Relaxed structures: Si/Si0.4375Ge0.5625 on Si0.4375Ge0.5625(001)

Each layer is strained to the substrate's lattice, and an alloy is one quasirandom cell.

A superlattice of the two layers (Ge27Si69), relaxed in r2SCAN:
96
Lattice="7.856 0 0 0 7.856 0 0 0 32.6342" pbc="T T T"
Si 3.928 0.016 0.687
Si 3.934 3.914 0.667
Si 7.851 3.935 0.661
Si 0 7.851 0.669
Si 1.961 -0.001 2.007
Si 1.963 3.929 1.993
Si 5.893 3.93 2.003
Si 5.895 7.855 2.008
Si 1.961 1.967 3.334
Si 5.896 1.965 3.337
Si 1.965 5.889 3.335
Si 5.891 5.891 3.339
Si 0.001 1.966 4.672
Si 3.927 1.965 4.666
Si 0.001 5.891 4.669
Si 3.927 5.891 4.67
Si 0.001 0 6.003
Si 3.927 0.001 6.001
Si 0 3.929 6.004
Si 3.928 3.927 6.002
Si 1.965 0 7.336
Si 5.891 0 7.336
Si 1.964 3.928 7.335
Si 5.892 3.928 7.336
Si 1.964 1.965 8.668
Si 5.891 1.965 8.669
Si 1.965 5.891 8.669
Si 5.891 5.891 8.67
Si 0.001 1.965 10
Si 3.927 1.966 10.002
Si 0.001 5.891 10.002
Si 3.927 5.889 10.004
Si 0 0.002 11.332
Si 3.927 0.001 11.33
Si 0.002 3.926 11.336
Si 3.926 3.927 11.344
Si 1.966 0.001 12.663
Si 5.89 0.001 12.662
Si 1.959 3.926 12.681
Si 5.896 3.926 12.67
Si 1.963 1.954 14.011
Si 5.892 1.96 14.003
Si 1.96 5.901 14.003
Si 5.895 5.896 13.995
Si 7.852 1.933 15.34
Si 3.931 1.961 15.334
Si 3.931 5.895 15.318
Si 7.852 5.921 15.335
Ge 3.928 3.936 16.7
Ge 7.855 3.928 16.682
Ge 3.953 7.848 16.709
Si 7.832 7.854 16.701
Ge 1.953 3.949 18.128
Ge 5.903 3.948 18.127
Ge 1.934 7.835 18.095
Si 5.921 7.836 18.085
Ge 5.902 1.921 19.504
Ge 1.956 1.954 19.536
Si 1.932 5.902 19.501
Si 5.926 5.932 19.47
Ge 3.937 5.907 20.826
Si 7.849 5.928 20.846
Si 3.937 1.95 20.882
Si 7.848 1.931 20.907
Ge 3.96 3.913 22.248
Ge 7.825 3.944 22.217
Si 7.855 7.841 22.247
Ge 3.928 0.015 22.279
Ge 1.951 3.95 23.645
Si 5.906 3.949 23.642
Si 1.93 7.833 23.617
Si 5.925 7.833 23.615
Ge 1.924 1.922 25.024
Ge 5.932 1.954 24.993
Si 1.954 5.93 24.992
Si 5.902 5.9 24.964
Ge 3.936 5.91 26.34
Ge 3.937 1.948 26.404
Si 7.845 1.929 26.431
Ge 7.847 5.927 26.373
Si 7.824 0.012 27.798
Ge -0.001 3.913 27.766
Ge 3.928 3.948 27.785
Ge 3.961 7.837 27.828
Ge 1.955 3.953 29.209
Ge 5.9 3.954 29.207
Ge 1.927 7.832 29.188
Si 5.928 7.832 29.199
Ge 5.897 1.935 30.595
Ge 1.96 1.959 30.617
Si 1.929 5.898 30.593
Si 5.929 5.92 30.574
Ge 3.933 5.904 31.929
Si 7.853 5.896 31.95
Si 3.933 1.955 31.98
Si 7.852 1.962 31.988
